Relaxed structures from a DFT study of an O vacancy in a stack of amorphous Al2O3 between Mo(110) electrodes

They can include metastable forms and reference structures, such as a clean host or a free molecule. Learned potentials proposed many of the starting structures, and made any amorphous part.

A periodic cell (Al66Mo80O98, net moment 0.9 μB), relaxed in r2SCAN:
244
Lattice="10.3305 0 0 -0.961 10.8722 0 0.2817 -0.5914 27.2371" pbc="T T T"
Mo 1.245 0.751 0.033
Mo 8.73 4.211 0.036
Mo 3.181 8.224 0.008
Mo 8.301 9.556 0.001
Mo 5.453 10.565 0.049
Mo 8.924 1.434 0.066
Mo 3.628 2.828 0.07
Mo 6.091 4.978 0.095
Mo 0.809 6.172 0.057
Mo 8.538 6.874 0.067
Mo 7.015 8.666 2.133
Mo 7.766 0.514 2.198
Mo 5.089 1.196 2.184
Mo 2.473 1.84 2.164
Mo -0.144 2.525 2.203
Mo 7.513 3.189 2.207
Mo 4.875 3.91 2.171
Mo 2.249 4.552 2.182
Mo -0.36 5.191 2.195
Mo 7.287 5.96 2.208
Mo 4.617 6.619 2.202
Mo 1.984 7.251 2.18
Mo -0.646 7.942 2.205
Mo 4.364 9.352 2.158
Mo 1.754 9.987 2.151
Mo -0.869 10.666 2.203
Mo 3.915 0.164 4.409
Mo 1.29 0.804 4.434
Mo 8.964 1.496 4.432
Mo 6.324 2.193 4.41
Mo 3.674 2.863 4.421
Mo 1.047 3.513 4.4
Mo 8.731 4.221 4.426
Mo 6.08 4.903 4.418
Mo 3.437 5.576 4.406
Mo 0.802 6.256 4.403
Mo 8.484 6.948 4.377
Mo 5.825 7.644 4.417
Mo 3.188 8.323 4.412
Mo 0.572 8.974 4.425
Mo 8.235 9.666 4.436
Mo 5.596 10.348 4.404
Mo 5.15 1.152 6.643
Mo 2.251 4.591 6.636
Mo -0.365 5.202 6.592
Mo 7.26 5.909 6.611
Mo 4.64 6.676 6.597
Mo -0.624 7.962 6.63
Mo 7.021 8.687 6.63
Mo -0.884 10.695 6.645
Mo 7.778 0.504 6.675
Mo 2.486 1.865 6.684
Mo -0.133 2.533 6.663
Mo 7.578 3.201 6.653
Mo 4.895 3.874 6.658
Mo 1.992 7.275 6.653
Mo 4.385 9.339 6.658
Mo 1.761 9.987 6.677
Mo 8.527 6.901 8.618
Mo 6.013 5.017 8.729
Mo 3.394 5.499 8.745
Mo 3.901 0.154 8.823
Mo 9.151 1.523 8.821
Mo 3.734 2.82 8.805
Mo 5.778 7.578 8.79
Mo 0.509 9.038 8.791
Mo 1.374 0.764 8.919
Mo 6.312 2.209 8.943
Mo 0.977 3.683 8.936
Mo 8.752 4.255 8.88
Mo 0.693 6.299 8.928
Mo 3.178 8.165 8.863
Mo 5.642 10.425 8.924
Mo 8.251 9.645 8.978
O 7.084 3.912 10.08
O 9.8 3.091 10.326
O 2.749 4.136 10.283
O 1.334 7.767 10.377
O 4.313 7.763 10.764
Al 7.845 0.566 11.03
O 1.228 1.073 11.034
Al 8.303 7.699 11.024
O 3.994 -0.185 11.053
Al 5.085 1.347 11.121
Al 4.441 9.509 11.15
Al -0.813 10.491 11.156
Al 5.295 6.476 11.489
O 5.169 4.703 11.673
Al 3.579 3.81 11.799
O 3.639 2.082 11.92
O 7.92 2.246 11.914
Al 6.89 3.951 11.864
Al 2.595 0.494 12.005
O 6.956 7.007 11.969
Al 0.826 8.08 12.064
Al 9.512 3.189 12.185
O 8.51 4.714 12.229
O 0.516 9.8 12.218
O 9.096 -0.019 12.289
O 9.536 7.351 12.375
O 5.944 1.015 12.776
O 4.112 9.415 12.935
O 4.899 6.878 13.272
Al 9.034 5.917 13.385
O 1.921 7.592 13.411
O 3.244 4.184 13.513
O 6.346 3.471 13.55
Al 7.412 2.03 13.658
Al 6.599 7.307 13.709
Al 4.873 0.103 13.82
O 3.074 0.235 13.76
Al 3.638 7.974 13.763
Al 7.922 10.322 13.945
O 9.086 2.83 14.015
O 7.038 8.884 14.09
O 0.229 5.663 14.25
Al 4.818 3.743 14.412
Al 1.687 4.499 14.385
O 7.663 6.132 14.532
O 7.79 0.658 14.73
O 10.42 -0.31 14.85
Al 1.874 -0.262 14.969
Al 1.164 7.081 15.079
O 4.613 2.26 15.281
O 1.091 3.148 15.28
O 5.21 5.185 15.368
O 2.397 5.786 15.44
O 4.436 10.452 15.387
O 3.872 7.948 15.549
O 1.325 8.976 15.629
Al 9.598 3.263 15.692
Al 6.882 5.369 16.138
Al 3.975 6.232 16.052
Al 6.986 -0.083 16.159
O 2.073 0.993 16.22
O 7.935 3.838 16.247
Al 9.918 -0.067 16.554
Al 3.716 1.547 16.566
O 0.326 6.979 16.711
Al 3.705 9.414 16.704
O 7.5 9.851 16.661
O 9.81 1.705 16.874
Al 1.351 2.608 17.096
O 6.788 6.876 17.078
O 0.207 4.081 17.25
O 6.839 1.235 17.335
Al 0.759 8.566 17.379
O 4.274 0.211 17.541
Al 6.996 2.976 17.62
O 5.279 9.512 17.601
O -0.273 9.984 17.59
O 3.095 2.792 17.713
O 6.004 4.393 17.68
O 4.066 6.251 17.746
Al 6.803 8.5 17.659
Al 0.407 5.659 17.912
O 2.571 8.658 17.992
Al 5.726 0.334 18.665
Al 9.507 1.892 18.674
O 8.279 3.133 18.906
Al 5.318 5.524 18.871
O 1.747 6.167 18.969
Al 3.244 7.188 19.014
O 0.829 2.293 19.088
O 9.357 0.241 19.189
O 9.58 5.882 19.228
O 0.343 8.399 19.193
O 5.518 2.133 19.267
Al 3.938 2.923 19.275
O 7.383 8.557 19.343
Al -0.569 9.918 19.447
Al 2.186 9.633 19.593
Al 8.391 4.72 19.724
O 3.954 4.594 19.826
O 4.963 7.154 19.769
O 3.749 10.268 19.921
O 1.876 -0.091 20.024
O 6.918 0.286 20.071
O 6.712 5.206 20.069
Al 0.768 6.973 20.285
Al 7.398 10.143 20.4
Al 1.55 1.579 20.534
O 2.381 8.13 20.529
O 3.213 2.111 20.703
Al 6.444 7.634 20.651
Al 6.482 1.873 20.909
O 9.042 9.839 21.167
O 9.096 4.565 21.384
Al 3.212 5.016 21.41
Al 4.719 10.078 21.392
O 8.088 2.036 21.505
O 6.275 9.186 21.479
O 5.605 3.292 21.633
O -0.367 7.449 21.619
O 1.898 6.127 21.651
Al 6.16 4.975 21.917
O 7.265 6.61 21.948
O 0.553 2.023 21.98
Al 9.329 2.967 22.147
O 4.59 5.846 22.136
O 5.381 0.848 22.159
Al 8.971 6.149 22.164
Al 4.166 2.421 22.267
Al 2.625 7.71 22.339
O 3.883 8.957 22.487
O 2.913 3.737 22.582
Al -0.458 9.058 22.593
O 1.366 -0.285 23.447
O 1.211 8.306 23.462
O 8.383 8.879 23.647
Al 0.669 1.313 23.683
O 9.25 3.494 23.824
O 6.149 4.724 23.765
O 8.903 6.154 23.906
O 4.364 2.171 24.032
Al 4.766 5.98 23.951
O 5.837 7.413 24.015
O 5.741 10.234 23.983
Al 5.478 0.711 24.083
O 9.276 0.954 24.06
O 3.307 7.138 24.058
Al 7.582 7.333 24.17
Al 4.596 8.781 24.194
Al 7.472 10.285 24.248
Al 2.353 3.948 24.28
O 1.146 5.308 24.436
O 6.707 1.968 24.712
O 1.465 2.491 24.725
Al 1.503 9.808 24.718
O 3.301 10.246 24.69
Al 5.461 3.423 24.862
O 3.888 4.667 24.908
Al 9.73 4.887 24.918
Al 1.658 7.027 24.875
Al 8.448 2.358 24.99
O 7.738 7.453 25.96
O 4.922 8.476 26.023
O 7.5 10.167 26.005
Mo 4.143 -0.345 27.098
Mo 1.269 2.827 27.068
Mo 3.743 5.011 27.124
Mo 0.863 8.408 27.136
Mo 6.551 1.723 27.167
Mo 6.079 7.057 27.209

A periodic cell (Al66Mo80O99), relaxed in r2SCAN:
245
Lattice="10.3305 0 0 -0.961 10.8722 0 0.2817 -0.5914 27.2371" pbc="T T T"
Mo 1.252 0.734 0.03
Mo 8.734 4.195 0.037
Mo 3.189 8.207 0.008
Mo 5.455 10.552 0.048
Mo 8.932 1.416 0.065
Mo 3.633 2.815 0.074
Mo 6.093 4.962 0.097
Mo 0.819 6.151 0.055
Mo 8.542 6.857 0.064
Mo 7.021 8.646 2.132
Mo 7.77 0.499 2.196
Mo 5.098 1.181 2.189
Mo 2.48 1.823 2.164
Mo -0.139 2.508 2.203
Mo 7.517 3.174 2.209
Mo 4.88 3.892 2.176
Mo 2.258 4.535 2.185
Mo -0.356 5.175 2.193
Mo 7.294 5.942 2.211
Mo 4.624 6.6 2.205
Mo 1.993 7.232 2.18
Mo -0.636 7.926 2.202
Mo 4.372 9.333 2.157
Mo 1.762 9.971 2.152
Mo -0.864 10.649 2.203
Mo 3.92 0.142 4.403
Mo 1.296 0.783 4.434
Mo 8.966 1.48 4.434
Mo 6.325 2.179 4.415
Mo 3.678 2.846 4.426
Mo 1.052 3.494 4.396
Mo 8.733 4.204 4.426
Mo 6.084 4.886 4.427
Mo 3.446 5.553 4.416
Mo 0.81 6.232 4.404
Mo 8.48 6.932 4.38
Mo 5.829 7.624 4.417
Mo 3.198 8.297 4.419
Mo 0.577 8.951 4.423
Mo 8.239 9.648 4.431
Mo 5.602 10.328 4.405
Mo 5.151 1.133 6.641
Mo 2.264 4.57 6.647
Mo -0.365 5.196 6.575
Mo 7.27 5.894 6.618
Mo 4.658 6.631 6.626
Mo -0.619 7.942 6.627
Mo 7.029 8.659 6.631
Mo 4.388 9.314 6.649
Mo -0.875 10.671 6.637
Mo 7.783 0.491 6.672
Mo 2.495 1.838 6.679
Mo -0.133 2.513 6.653
Mo 7.567 3.208 6.663
Mo 4.907 3.863 6.694
Mo 2.003 7.256 6.656
Mo 1.765 9.965 6.676
Mo 8.527 6.873 8.633
Mo 3.904 0.117 8.831
Mo 9.161 1.48 8.809
Mo 3.74 2.785 8.832
Mo 3.373 5.469 8.758
Mo 5.788 7.588 8.75
Mo 0.516 9.008 8.786
Mo 1.366 0.738 8.916
Mo 6.275 2.121 8.939
Mo 0.983 3.645 8.886
Mo 8.799 4.252 8.859
Mo 5.989 4.952 8.89
Mo 0.699 6.29 8.917
Mo 3.193 8.155 8.86
Mo 5.654 10.407 8.917
Mo 8.253 9.63 8.958
O 7.2 3.724 9.989
O 9.819 3.084 10.293
O 2.719 4.034 10.258
O 1.334 7.729 10.376
O 4.38 7.78 10.75
O 3.989 -0.199 11.039
O 1.189 1.032 11.044
Al 8.299 7.763 11.03
Al 7.796 0.586 11.062
Al 9.468 10.464 11.141
Al 4.961 1.439 11.168
O 5.537 4.992 11.206
Al 4.462 9.543 11.171
Al 5.338 6.624 11.65
Al 6.944 4.012 11.752
O 8 2.245 11.918
Al 2.593 3.495 11.941
Al 2.548 0.361 12.005
O 3.451 1.991 11.983
O 6.942 7.296 12.061
Al 0.82 8.036 12.062
Al 9.594 3.265 12.186
O 8.54 4.765 12.166
O 0.476 9.748 12.181
O 9.046 -0.099 12.284
O 9.521 7.357 12.362
O 0.959 3.757 12.571
O 5.907 1.063 12.732
O 4.125 9.449 12.95
O 6.29 3.54 13.388
O 3.258 4.215 13.441
Al 8.986 5.946 13.385
O 4.898 6.906 13.368
O 1.912 7.593 13.408
Al 7.416 2.132 13.633
O 3.04 0.137 13.76
Al 6.593 7.413 13.819
Al 3.608 8.025 13.798
Al 4.849 0.194 13.851
O 9.061 2.933 14.014
Al 7.886 10.371 13.973
Al 1.574 4.474 14.234
Al 4.763 3.729 14.282
O 0.136 5.717 14.297
O 6.966 8.977 14.296
O 7.61 6.147 14.525
O 7.759 0.74 14.707
O 10.393 -0.282 14.861
Al 1.847 -0.282 14.989
O 4.592 2.168 15.111
Al 1.13 7.054 15.091
O 1.072 3.181 15.3
O 5.161 5.105 15.363
O 2.351 5.748 15.371
O 4.432 10.437 15.379
O 3.823 7.932 15.575
O 1.273 8.954 15.631
Al 9.586 3.301 15.703
Al 3.915 6.177 16.015
Al 6.984 -0.07 16.128
Al 6.824 5.352 16.135
O 2.071 1.006 16.198
O 7.906 3.841 16.251
Al 3.728 1.549 16.503
Al 9.918 -0.042 16.579
O 0.325 6.972 16.745
Al 3.702 9.411 16.705
O 7.492 9.907 16.713
O 9.804 1.724 16.879
Al 1.365 2.64 17.056
O 6.752 6.885 17.051
O 6.804 1.246 17.308
O 0.18 4.082 17.284
Al 0.747 8.566 17.386
O 4.264 0.225 17.515
Al 6.987 2.974 17.634
Al 6.789 8.511 17.646
O 5.264 9.512 17.605
O -0.265 10 17.601
O 3.129 2.81 17.654
O 5.991 4.393 17.686
O 4.036 6.234 17.719
Al 0.401 5.658 17.934
O 2.559 8.666 17.995
Al 5.716 0.333 18.643
Al 9.534 1.923 18.676
O 8.273 3.137 18.92
Al 5.298 5.534 18.853
O 1.745 6.164 18.987
Al 3.235 7.19 18.99
O 0.858 2.311 19.09
O 9.372 0.271 19.207
Al 3.941 2.926 19.242
O 0.343 8.411 19.206
O 5.525 2.139 19.255
O 9.581 5.893 19.257
O 7.381 8.557 19.328
Al -0.569 9.934 19.457
Al 2.172 9.629 19.598
Al 8.38 4.732 19.722
O 4.949 7.161 19.744
O 3.952 4.591 19.816
O 3.735 10.276 19.909
O 1.875 -0.086 20.046
O 6.912 0.282 20.049
O 6.706 5.246 20.057
Al 0.769 6.98 20.294
Al 7.393 10.146 20.39
Al 1.562 1.589 20.535
O 2.377 8.13 20.536
Al 6.442 7.624 20.63
O 3.228 2.117 20.685
Al 6.493 1.865 20.894
O 9.031 9.832 21.169
O 9.065 4.553 21.39
Al 3.212 5.019 21.398
Al 4.712 10.073 21.374
O 8.092 1.998 21.518
O 6.265 9.18 21.46
O 5.628 3.293 21.621
O -0.364 7.447 21.631
O 1.898 6.126 21.661
Al 6.165 4.98 21.91
O 0.558 2.027 21.981
O 7.266 6.616 21.953
O 5.386 0.845 22.147
Al 9.322 2.955 22.145
O 4.592 5.846 22.126
Al 4.182 2.424 22.247
Al 8.969 6.144 22.162
Al 2.627 7.71 22.339
O 3.883 8.959 22.486
O 2.923 3.735 22.571
Al -0.464 9.056 22.591
O 1.367 -0.289 23.444
O 1.215 8.303 23.473
Al 0.672 1.31 23.679
O 8.384 8.872 23.65
O 9.252 3.483 23.824
O 6.148 4.722 23.76
Al 4.766 5.976 23.943
O 8.905 6.144 23.904
O 4.372 2.172 24.016
O 5.837 7.408 24.015
O 5.744 10.23 23.982
Al 5.482 0.708 24.067
O 9.283 0.945 24.067
O 3.311 7.134 24.058
Al 7.583 7.322 24.163
Al 4.599 8.777 24.19
Al 7.474 10.278 24.247
Al 2.36 3.94 24.267
O 1.151 5.297 24.439
O 6.709 1.96 24.713
O 1.473 2.485 24.723
Al 1.506 9.805 24.711
O 3.305 10.244 24.69
Al 5.465 3.419 24.856
O 3.889 4.662 24.905
Al 9.733 4.876 24.914
Al 1.661 7.018 24.871
Al 8.451 2.347 24.989
O 7.742 7.437 25.957
O 4.925 8.466 26.023
O 7.503 10.153 26.006
Mo 4.147 -0.359 27.093
Mo 1.276 2.811 27.062
Mo 3.75 4.994 27.12
Mo 0.867 8.389 27.14
Mo 6.556 1.705 27.169
Mo 6.087 7.043 27.207
Mo 8.593 8.95 27.232

A periodic cell (Al66Mo80O98), relaxed in HSE06:
244
Lattice="10.3305 0 0 -0.961 10.8722 0 0.2817 -0.5914 27.2371" pbc="T T T"
Mo 5.809 7.648 0.011
Mo 3.211 8.23 0.042
Mo 8.299 9.57 0.044
Mo 1.246 0.75 0.072
Mo 8.93 1.426 0.101
Mo 3.627 2.823 0.105
Mo 8.729 4.215 0.067
Mo 6.091 4.982 0.131
Mo 0.81 6.17 0.106
Mo 8.539 6.88 0.108
Mo 5.45 10.547 0.078
Mo 7.77 0.523 2.208
Mo 5.093 1.203 2.203
Mo 2.483 1.848 2.178
Mo -0.14 2.534 2.221
Mo 7.517 3.191 2.221
Mo 4.883 3.914 2.185
Mo 2.26 4.56 2.209
Mo -0.347 5.195 2.208
Mo 7.294 5.963 2.223
Mo 4.626 6.627 2.224
Mo 1.99 7.253 2.192
Mo -0.643 7.946 2.225
Mo 7.023 8.67 2.151
Mo 4.366 9.359 2.171
Mo 1.759 9.993 2.168
Mo -0.857 10.67 2.22
Mo 3.92 0.172 4.413
Mo 1.297 0.809 4.446
Mo 8.966 1.5 4.436
Mo 6.332 2.193 4.414
Mo 3.677 2.869 4.434
Mo 1.051 3.514 4.401
Mo 8.735 4.226 4.436
Mo 6.085 4.904 4.426
Mo 3.441 5.576 4.405
Mo 0.807 6.263 4.41
Mo 8.496 6.95 4.382
Mo 5.829 7.648 4.425
Mo 3.19 8.332 4.421
Mo 0.582 8.977 4.429
Mo 5.597 10.351 4.41
Mo 8.237 9.674 4.45
Mo 5.146 1.159 6.637
Mo 7.583 3.209 6.649
Mo 2.257 4.604 6.638
Mo -0.36 5.199 6.583
Mo 7.264 5.906 6.614
Mo 4.648 6.683 6.59
Mo 2.003 7.278 6.648
Mo -0.614 7.968 6.626
Mo 7.025 8.69 6.618
Mo 4.391 9.344 6.648
Mo -0.877 10.701 6.638
Mo 7.782 0.514 6.675
Mo 2.485 1.871 6.682
Mo -0.131 2.542 6.661
Mo 4.9 3.873 6.652
Mo 1.762 9.994 6.679
Mo 8.552 6.903 8.587
Mo 6.026 5.032 8.701
Mo 3.395 5.482 8.731
Mo 3.893 0.169 8.805
Mo 9.15 1.528 8.788
Mo 3.74 2.833 8.784
Mo 5.763 7.56 8.76
Mo 3.188 8.17 8.824
Mo 0.527 9.048 8.764
Mo 1.372 0.77 8.902
Mo 6.294 2.216 8.927
Mo 0.96 3.7 8.911
Mo 8.765 4.249 8.878
Mo 0.689 6.317 8.912
Mo 8.26 9.644 8.948
Mo 5.62 10.445 8.88
O 7.085 3.932 10.06
O 2.735 4.15 10.268
O 1.343 7.755 10.342
O 9.841 3.099 10.38
O 4.36 7.797 10.707
O 3.988 -0.163 11.04
Al 7.846 0.476 10.951
O 1.209 1.082 11.037
Al 8.329 7.696 10.983
Al 5.055 1.372 11.106
Al 4.437 9.536 11.106
Al -0.814 10.487 11.119
Al 5.335 6.496 11.419
O 5.161 4.726 11.692
O 7.791 2.2 11.848
Al 3.601 3.817 11.759
Al 6.836 3.968 11.833
O 3.608 2.095 11.929
O 7.002 6.976 11.94
Al 2.581 0.489 11.98
Al 0.843 8.08 12.028
Al 9.315 3.077 12.086
O 8.513 4.666 12.221
O 0.515 9.791 12.183
O 9.1 0.027 12.267
O 9.574 7.317 12.339
O 5.879 1.018 12.793
O 4.096 9.403 12.899
O 4.939 6.904 13.227
Al 9.069 5.898 13.34
O 1.935 7.596 13.397
O 6.346 3.468 13.536
O 3.211 4.207 13.477
Al 7.318 1.97 13.591
O 3.048 0.228 13.746
Al 6.641 7.316 13.665
Al 3.663 7.962 13.741
Al 4.831 0.059 13.791
O 9.178 2.753 13.876
Al 7.932 10.349 13.922
O 7.08 8.895 14.03
O 0.301 5.605 14.174
Al 4.814 3.769 14.388
Al 1.769 4.535 14.489
O 7.713 6.139 14.487
O 7.779 0.678 14.712
O 10.425 -0.304 14.844
Al 1.875 -0.263 14.976
Al 1.194 7.098 15.06
O 1.118 3.126 15.224
O 4.575 2.344 15.32
O 5.234 5.212 15.327
O 4.408 10.488 15.376
O 2.448 5.834 15.464
O 3.9 7.972 15.534
Al 9.639 3.221 15.599
O 1.336 8.972 15.628
O 7.987 3.836 16.132
Al 6.914 5.404 16.086
Al 4.045 6.273 16.064
Al 6.965 -0.048 16.153
O 2.078 0.991 16.226
Al 9.923 -0.081 16.547
Al 3.721 1.558 16.582
O 7.482 9.884 16.633
O 0.339 6.961 16.68
Al 3.702 9.432 16.701
O 9.826 1.699 16.846
O 6.769 6.95 16.939
Al 1.349 2.589 17.104
O 0.26 4.075 17.199
O 6.813 1.281 17.32
Al 0.768 8.539 17.378
O 4.267 0.21 17.549
Al 7.079 3.017 17.518
O 6.109 4.449 17.637
Al 6.792 8.524 17.619
O 5.279 9.548 17.581
O -0.281 9.947 17.577
O 3.074 2.769 17.748
O 4.069 6.197 17.757
Al 0.38 5.646 17.908
O 2.585 8.638 17.99
Al 5.715 0.36 18.681
Al 9.505 1.871 18.657
O 8.304 3.127 18.84
Al 5.307 5.447 18.898
O 1.718 6.16 18.976
Al 3.243 7.148 19.016
O 0.813 2.266 19.097
O 9.357 0.217 19.161
O 9.504 5.85 19.159
O 0.349 8.38 19.189
O 5.45 2.108 19.314
Al 3.876 2.88 19.334
O 7.35 8.556 19.311
Al -0.57 9.895 19.441
Al 2.199 9.621 19.59
Al 8.376 4.674 19.739
O 3.915 4.565 19.846
O 4.973 7.097 19.761
O 3.759 10.258 19.929
O 1.873 -0.112 20.016
O 6.924 0.313 20.079
O 6.678 5.065 20.086
Al 0.804 6.99 20.315
Al 7.383 10.133 20.374
O 2.395 8.12 20.532
Al 1.505 1.547 20.559
Al 6.423 7.643 20.637
O 3.152 2.094 20.768
Al 6.433 1.887 20.928
O 9.028 9.83 21.155
O 9.146 4.588 21.381
Al 4.709 10.083 21.418
O 8.041 2.151 21.47
Al 3.206 4.998 21.454
O 6.26 9.19 21.456
O -0.362 7.456 21.625
O 5.53 3.28 21.666
O 1.908 6.133 21.664
Al 6.134 4.951 21.921
O 7.247 6.584 21.867
O 0.511 2.006 21.999
O 5.371 0.84 22.191
Al 9.313 2.992 22.166
O 4.579 5.843 22.157
Al 8.945 6.167 22.153
Al 4.125 2.411 22.324
Al 2.634 7.706 22.37
O 3.889 8.951 22.508
O 2.887 3.739 22.642
Al -0.467 9.066 22.607
O 1.347 -0.282 23.473
O 1.22 8.313 23.482
Al 0.645 1.319 23.716
O 8.376 8.89 23.668
O 9.233 3.505 23.846
O 6.138 4.706 23.771
O 8.874 6.165 23.899
Al 4.778 5.971 23.974
O 5.861 7.402 24.024
O 5.741 10.224 24.007
Al 5.474 0.702 24.131
O 9.251 0.965 24.079
O 4.358 2.159 24.078
O 3.321 7.141 24.081
Al 7.598 7.355 24.243
Al 4.6 8.768 24.221
Al 7.466 10.294 24.29
Al 2.341 3.955 24.352
O 1.138 5.326 24.488
Al 1.498 9.806 24.747
O 3.304 10.232 24.728
O 6.701 1.957 24.758
O 1.443 2.493 24.757
Al 5.46 3.419 24.895
O 3.891 4.675 24.947
Al 9.712 4.905 24.936
Al 1.679 7.037 24.923
Al 8.439 2.371 25.026
O 7.752 7.469 26.018
O 7.507 10.171 26.046
O 4.951 8.451 26.05
Mo 4.154 -0.335 27.136
Mo 1.269 2.833 27.113
Mo 6.559 1.711 27.208
Mo 3.757 5.02 27.156
Mo 0.874 8.43 27.178
